Relaxed structures from a DFT study of the aqueous cleavage of the Si-N bond of Si(NHSiH3)2(OH)-NHSiH3 (a cluster model of silicon nitride) by HCl; 3 further explicit waters, its parts already together

They can include metastable forms and fragments. Learned potentials proposed many of the starting structures.

The reactants' complex (1 Cl, 20 H, 3 N, 4 O and 4 Si atoms, singlet), relaxed in B3LYP-D4 in a continuum of water:
32
pbc="F F F"
O -0.328 -1.584 -0.185
Si -0.634 -0.09 0.376
N 0.052 0.397 1.847
Si -0.375 -0.083 3.458
N -2.324 0.067 0.342
Si -3.47 -0.852 -0.589
N 0.117 1.065 -0.835
Si -0.906 2.455 -1.406
Cl 2.555 2.318 0.691
O 3.667 -0.609 0.699
O 2.167 -2.047 -1.019
O 1.243 -0.348 -2.988
H 0.993 1.475 -0.412
H 0.878 1.006 1.765
H -0.869 1.066 4.261
H -1.448 -1.1 3.356
H 0.795 -0.663 4.165
H -2.727 0.763 0.971
H -4.739 -0.087 -0.623
H -2.958 -1.043 -1.967
H -3.736 -2.192 -0.005
H 0.464 0.531 -1.679
H -1.966 1.893 -2.261
H -0.001 3.339 -2.167
H -1.439 3.12 -0.203
H 3.537 -0.924 1.607
H 3.338 0.323 0.709
H 2.763 -1.56 -0.386
H 0.594 -1.837 -0.463
H 2.528 -2.942 -1.107
H 0.59 -0.812 -3.534
H 1.641 -1.045 -2.415

The products' complex (1 Cl, 20 H, 3 N, 4 O and 4 Si atoms, singlet), relaxed in B3LYP-D4 in a continuum of water:
32
pbc="F F F"
O 0.908 1.509 0.644
Si 1.371 0.498 -0.55
N 0.123 -0.174 -1.481
Si -0.374 0.094 -3.118
N 2.333 -0.716 0.148
Si 2.598 -2.323 -0.456
N -1.275 3.011 0.213
Si -2.664 1.954 0.039
Cl 2.472 1.66 -1.926
O -0.338 -2.03 2.525
O -1.545 -2.055 0.059
O 0.471 0.506 3.154
H 0.109 2.118 0.459
H -0.481 -0.831 -0.957
H -0.654 1.525 -3.397
H 0.649 -0.357 -4.096
H -1.615 -0.691 -3.329
H 2.848 -0.466 0.994
H 3.797 -2.869 0.223
H 2.822 -2.294 -1.923
H 1.449 -3.227 -0.194
H -1.293 3.607 1.045
H -2.545 0.873 1.045
H -3.957 2.656 0.249
H -2.635 1.396 -1.329
H -0.043 -1.121 2.787
H -0.957 -2.303 3.218
H -1.099 3.62 -0.591
H -1.343 -2.926 -0.312
H -1.117 -2.058 0.951
H 1.313 0.516 3.633
H 0.674 0.899 2.272

An intermediate (1 Cl, 20 H, 3 N, 4 O and 4 Si atoms, singlet), relaxed in B3LYP-D4 in a continuum of water:
32
pbc="F F F"
O -0.998 -0.45 -1.215
Si 0.36 -0.415 -0.258
N 0.277 0.365 1.295
Si 0.526 -0.331 2.88
N 1.757 -1.317 -0.686
Si 2.2 -2.992 -0.606
N 0.881 1.183 -1.198
Si 0.766 1.138 -3.01
Cl -0.554 -2.454 0.821
O -2.365 1.497 1.282
O -1.045 3.196 -0.498
O -3.53 -1.091 1.229
H -1.589 -1.205 -1.082
H 1.819 1.486 -0.905
H 1.003 0.801 3.718
H -0.725 -0.842 3.484
H 1.56 -1.391 2.907
H 2.516 -0.753 -1.071
H 2.389 -3.514 0.768
H 3.518 -3.067 -1.295
H 1.261 -3.884 -1.328
H 0.238 1.953 -0.891
H 1.758 2.114 -3.511
H 1.091 -0.221 -3.478
H -0.602 1.549 -3.371
H -1.479 1.067 1.382
H -2.534 1.929 2.134
H 0.652 1.316 1.27
H -1.638 2.685 0.1
H -1.586 3.398 -1.277
H -2.695 -1.592 1.166
H -3.232 -0.156 1.245

A reactant or product on its own (1 Cl, 9 H, 2 N, 1 O and 3 Si atoms, singlet), relaxed in B3LYP-D4 in a continuum of water:
16
pbc="F F F"
O 2.601 0.66 0.24
Si 1.014 0.309 0.443
Cl 0.351 1.415 2.102
N -0.041 0.78 -0.806
Si -1.369 1.905 -0.836
N 0.92 -1.363 0.701
Si -0.434 -2.396 0.343
H 2.872 1.589 0.187
H 0.149 0.338 -1.709
H -0.936 3.287 -0.511
H -1.916 1.877 -2.213
H -2.433 1.522 0.124
H 1.7 -1.804 1.192
H -0.216 -3.678 1.054
H -1.702 -1.776 0.801
H -0.561 -2.664 -1.112
